Relaxed surfaces of RhInMgNiO6 (R3)

Miller indices refer to the conventional cell with roughly a = 5.2 Å, c = 27.6 Å. A slab's termination, or an adsorbate's site, needn't be the most stable one. Unless it was free, the lattice is the bulk crystal's, which may come from another functional.

A (0001) slab (2 In, 2 Mg, 2 Ni, 12 O and 2 Rh atoms), relaxed in RPBE with the first 10 atoms held:
20
Lattice="5.2268 0 0 -2.6134 4.5265 0 0 0 22.9961" pbc="T T F"
In 0 0 6.531
O 3.18 0.014 6.651
O 1.036 1.765 6.651
O 3.624 2.747 6.651
Ni 2.613 1.509 7.69
Ni 0 3.018 7.818
O 1.886 0.11 8.83
O 4.189 1.579 8.83
O 1.765 2.838 8.83
Mg 0 0 9.675
In 2.613 1.509 10.485
O 0.69 1.44 11.407
O -1.711 3.209 11.407
O 1.021 4.404 11.407
Rh 0 3.018 12.574
Rh 0 0 12.666
O -0.71 1.539 13.725
O 1.636 3.142 13.725
O -0.925 4.372 13.725
Mg 2.613 1.509 14.007

A (0001) slab (2 In, 2 Mg, 2 Ni, 12 O and 2 Rh atoms), relaxed in RPBE with the first 10 atoms held:
20
Lattice="5.2268 0 0 -2.6134 4.5265 0 0 0 22.9961" pbc="T T F"
Mg 2.613 1.509 6.483
O -0.723 1.546 6.816
O 1.636 3.128 6.816
O -0.913 4.379 6.816
Rh 0 0 7.863
Rh 0 3.018 7.974
O 0.655 1.412 9.151
O -1.719 3.253 9.151
O 1.063 4.388 9.151
In 2.613 1.509 9.99
Mg 0 0 10.66
O 1.771 0.133 11.741
O 4.226 1.467 11.741
O 1.843 2.927 11.741
Ni 0 3.018 12.712
Ni 2.613 1.509 12.835
In 0 0 13.68
O 3.161 0.008 13.855
O 1.039 1.785 13.855
O 3.64 2.734 13.855

A (0001) slab with O added as an adsorbate (6 In, 6 Mg, 6 Ni, 37 O and 6 Rh atoms, net moment 0.1 μB), relaxed in RPBE with the first 30 atoms held:
61
Lattice="0 9.053 0 -7.8401 4.5265 0 0 0 22.9961" pbc="T T F"
In 0 0 6.531
In -2.613 4.527 6.531
In -5.227 9.053 6.531
O -1.603 2.747 6.651
O -4.66 4.541 6.651
O -6.804 6.291 6.651
O -1.578 6.291 6.651
O -4.216 7.274 6.651
O -7.273 9.067 6.651
O -2.046 9.067 6.651
O -4.191 10.818 6.651
O -6.83 11.8 6.651
Ni -2.613 1.509 7.69
Ni -5.227 6.035 7.69
Ni 0 6.035 7.69
Ni -5.227 3.018 7.818
Ni 0 3.018 7.818
Ni -2.613 7.544 7.818
O -1.038 1.579 8.83
O -3.462 2.838 8.83
O -5.954 4.636 8.83
O -0.727 4.636 8.83
O -3.651 6.105 8.83
O -6.075 7.365 8.83
O -0.848 7.365 8.83
O -3.341 9.163 8.83
O -6.265 10.632 8.83
Mg 0 0 9.675
Mg -2.613 4.527 9.675
Mg -5.227 9.053 9.675
In -5.232 6.043 10.513
In -0.004 6.036 10.491
In -2.612 10.554 10.49
O -1.729 3.219 11.41
O -4.206 4.398 11.387
O -7.183 5.955 11.364
O -1.939 5.966 11.388
O -4.311 7.765 11.363
O -6.817 8.925 11.4
O -1.587 8.909 11.389
O -4.544 10.52 11.416
O -6.937 12.266 11.397
Rh -0.023 3.01 12.546
Rh -5.236 3.044 12.578
Rh -2.622 7.545 12.56
Rh -5.215 9.07 12.646
Rh -0.004 0.002 12.655
Rh -2.634 4.544 12.663
O -6.125 7.535 13.633
O -0.764 1.537 13.659
O -6.153 4.402 13.701
O -0.932 4.378 13.695
O -3.36 6.073 13.694
O -0.976 7.651 13.708
O -3.519 8.934 13.673
O -5.942 10.604 13.709
O -3.622 3.194 13.78
Mg -2.65 1.556 14.049
Mg -7.836 10.551 14.048
Mg -5.167 5.927 14.413
O -6.156 7.499 15.116

A (0001) slab with O2H added as an adsorbate (1 H, 6 In, 6 Mg, 6 Ni, 38 O and 6 Rh atoms, net moment 1 μB), relaxed in RPBE with the first 30 atoms held:
63
Lattice="0 9.053 0 -7.8401 4.5265 0 0 0 22.9961" pbc="T T F"
In 0 0 6.531
In -2.613 4.527 6.531
In -5.227 9.053 6.531
O -1.603 2.747 6.651
O -4.66 4.541 6.651
O -6.804 6.291 6.651
O -1.578 6.291 6.651
O -4.216 7.274 6.651
O -7.273 9.067 6.651
O -2.046 9.067 6.651
O -4.191 10.818 6.651
O -6.83 11.8 6.651
Ni -2.613 1.509 7.69
Ni -5.227 6.035 7.69
Ni 0 6.035 7.69
Ni -5.227 3.018 7.818
Ni 0 3.018 7.818
Ni -2.613 7.544 7.818
O -1.038 1.579 8.83
O -3.462 2.838 8.83
O -5.954 4.636 8.83
O -0.727 4.636 8.83
O -3.651 6.105 8.83
O -6.075 7.365 8.83
O -0.848 7.365 8.83
O -3.341 9.163 8.83
O -6.265 10.632 8.83
Mg 0 0 9.675
Mg -2.613 4.527 9.675
Mg -5.227 9.053 9.675
In -2.611 1.51 10.48
In -5.227 6.035 10.518
In -0.001 6.033 10.495
O -1.706 3.215 11.386
O -4.193 4.372 11.363
O -7.187 5.949 11.354
O -1.942 5.974 11.384
O -4.308 7.764 11.376
O -6.793 8.917 11.372
O -1.611 8.943 11.444
O -6.936 12.265 11.395
O -4.506 10.499 11.452
Rh -7.838 7.527 12.538
Rh -5.221 3.028 12.57
Rh -2.623 4.523 12.642
Rh -2.634 7.534 12.575
Rh -7.835 4.531 12.66
Rh -5.229 9.03 12.666
O -3.397 6.045 13.613
O -6.184 7.588 13.602
O -0.72 1.541 13.706
O -3.587 3.137 13.716
O -6.123 4.428 13.662
O -0.914 4.377 13.682
O -0.98 7.653 13.712
O -5.948 10.585 13.708
O -3.568 8.847 13.862
Mg -0.001 6.031 14.046
Mg -2.629 10.538 13.988
Mg -5.228 6.035 14.401
H -3.91 8.184 15.331
O -4.816 6.731 16.28
O -4.09 7.904 16.309

A (0001) slab with O2H added as an adsorbate (1 H, 6 In, 6 Mg, 6 Ni, 38 O and 6 Rh atoms, net moment 0.2 μB), relaxed in RPBE with the first 30 atoms held:
63
Lattice="0 9.053 0 -7.8401 4.5265 0 0 0 22.9961" pbc="T T F"
In 0 0 6.531
In -2.613 4.527 6.531
In -5.227 9.053 6.531
O -1.603 2.747 6.651
O -4.66 4.541 6.651
O -6.804 6.291 6.651
O -1.578 6.291 6.651
O -4.216 7.274 6.651
O -7.273 9.067 6.651
O -2.046 9.067 6.651
O -4.191 10.818 6.651
O -6.83 11.8 6.651
Ni -2.613 1.509 7.69
Ni -5.227 6.035 7.69
Ni 0 6.035 7.69
Ni -5.227 3.018 7.818
Ni 0 3.018 7.818
Ni -2.613 7.544 7.818
O -1.038 1.579 8.83
O -3.462 2.838 8.83
O -5.954 4.636 8.83
O -0.727 4.636 8.83
O -3.651 6.105 8.83
O -6.075 7.365 8.83
O -0.848 7.365 8.83
O -3.341 9.163 8.83
O -6.265 10.632 8.83
Mg 0 0 9.675
Mg -2.613 4.527 9.675
Mg -5.227 9.053 9.675
In -2.613 1.508 10.494
In -5.227 6.036 10.525
In 0 6.035 10.491
O -1.706 3.209 11.415
O -4.182 4.372 11.355
O -7.189 5.961 11.355
O -1.933 5.966 11.386
O -4.309 7.773 11.353
O -6.816 8.92 11.388
O -1.593 8.924 11.412
O -4.541 10.497 11.413
O -6.932 12.27 11.386
Rh -5.221 3.03 12.558
Rh -7.832 7.531 12.56
Rh -2.627 7.542 12.557
Rh -7.829 4.533 12.653
Rh -2.626 4.532 12.653
Rh -5.226 9.039 12.652
O -6.11 4.446 13.617
O -3.412 6.066 13.614
O -6.16 7.593 13.615
O -0.716 1.536 13.706
O -3.588 3.137 13.706
O -0.922 4.372 13.713
O -0.978 7.662 13.71
O -3.536 8.904 13.701
O -5.94 10.595 13.711
Mg 0 6.033 14.02
Mg -2.614 10.561 14.065
Mg -5.227 6.034 14.487
O -5.316 5.868 16.473
O -4.703 7.03 17.058
H -4.811 6.831 18.007

A (0001) slab (6 In, 6 Mg, 6 Ni, 36 O and 6 Rh atoms), relaxed in RPBE with the first 30 atoms held:
60
Lattice="0 9.053 0 -7.8401 4.5265 0 0 0 22.9961" pbc="T T F"
In 0 0 6.531
In -2.613 4.527 6.531
In -5.227 9.053 6.531
O -1.603 2.747 6.651
O -4.66 4.541 6.651
O -6.804 6.291 6.651
O -1.578 6.291 6.651
O -4.216 7.274 6.651
O -7.273 9.067 6.651
O -2.046 9.067 6.651
O -4.191 10.818 6.651
O -6.83 11.8 6.651
Ni -2.613 1.509 7.69
Ni -5.227 6.035 7.69
Ni 0 6.035 7.69
Ni -5.227 3.018 7.818
Ni 0 3.018 7.818
Ni -2.613 7.544 7.818
O -1.038 1.579 8.83
O -3.462 2.838 8.83
O -5.954 4.636 8.83
O -0.727 4.636 8.83
O -3.651 6.105 8.83
O -6.075 7.365 8.83
O -0.848 7.365 8.83
O -3.341 9.163 8.83
O -6.265 10.632 8.83
Mg 0 0 9.675
Mg -2.613 4.527 9.675
Mg -5.227 9.053 9.675
In -2.614 1.509 10.484
In -5.227 6.034 10.484
In 0 6.036 10.485
O -1.712 3.208 11.406
O -4.205 4.404 11.406
O -7.149 5.967 11.405
O -1.924 5.965 11.404
O -4.326 7.735 11.403
O -6.819 8.931 11.406
O -1.592 8.931 11.404
O -4.536 10.493 11.406
O -6.938 12.262 11.406
Rh -5.226 3.018 12.574
Rh 0 3.018 12.573
Rh -2.614 7.544 12.57
Rh 0 0.001 12.664
Rh -2.614 4.526 12.665
Rh -5.227 9.052 12.665
O -0.711 1.539 13.723
O -3.592 3.142 13.725
O -6.153 4.372 13.724
O -0.925 4.372 13.724
O -3.325 6.066 13.722
O -6.203 7.668 13.724
O -0.978 7.668 13.72
O -3.538 8.898 13.721
O -5.936 10.591 13.724
Mg -5.227 6.035 14.01
Mg 0 6.036 14.005
Mg -2.614 10.561 14.005
